Hexagonal La2HfN2Te2 from first principles

La2HfN2Te2 was built from La2ZrN2S2 (P-6m2; itself a randomly generated crystal) by replacing Zr by Sn, then replacing Sn by Hf, then replacing S by Te.

How was it computed?
r2SCAN: meta-GGA DFT (VASP), gave the structure
PBE: plane-wave DFT (VASP), relaxed for itself
MACE-MPA-0: machine-learned potential, relaxed for itself

Computing times, on virtual CPUs of a shared server
Method | k-points | One run
r2SCAN (VASP) | 11×11×3 | 4.7 min on 2 CPUs
PBE (VASP) | 11×11×3 | 3.4 min on 1 CPU
r2SCAN+rVV10 (VASP) | 11×11×3 | 24 min on 1 CPU
MACE-MPA-0 | n/a | under 1 s on 1 CPU
One run is the wall time to compute the 7-atom cell from scratch, at fixed geometry with those k-points, plus any analysis of its bands, orbitals and charges, which differs between methods.

A machine-learned potential finds that this structure, once disturbed, distorts and gains at least 100 meV per atom. The density of states is a broadened average over interpolated bands, and can be 20% or more from the value at the Fermi level itself.

Where are the atoms?
The crystal is hexagonal (P-6m2). Its primitive cell in POSCAR format:
La2HfN2Te2
1.0
3.7446 0 0
-1.8723 3.243 0
0 0 13.4243
N Te Hf La
2 2 1 2
Direct
0 0 0
0.6667 0.3333 0.5
0 0 0.7162
0 0 0.2838
0 0 0.5
0.3333 0.6667 0.115
0.3333 0.6667 0.885

What does the calculation predict?
Property | r2SCAN | PBE | MACE-MPA-0
Formation energy (eV/atom) | −1.209 | −0.999 | −1.051
Volume per atom (Å³) | 23.29 | 23.31 | 23.26
Density of states at E_F (states/eV per atom) | 0.34 | 0.51 | n/a

It has no band gap in r2SCAN, and the states at the Fermi level are mainly La d and Te p.

What is known of its stability?
At 0 K, MACE-MPA-0 finds a vibration that is very soft or unstable.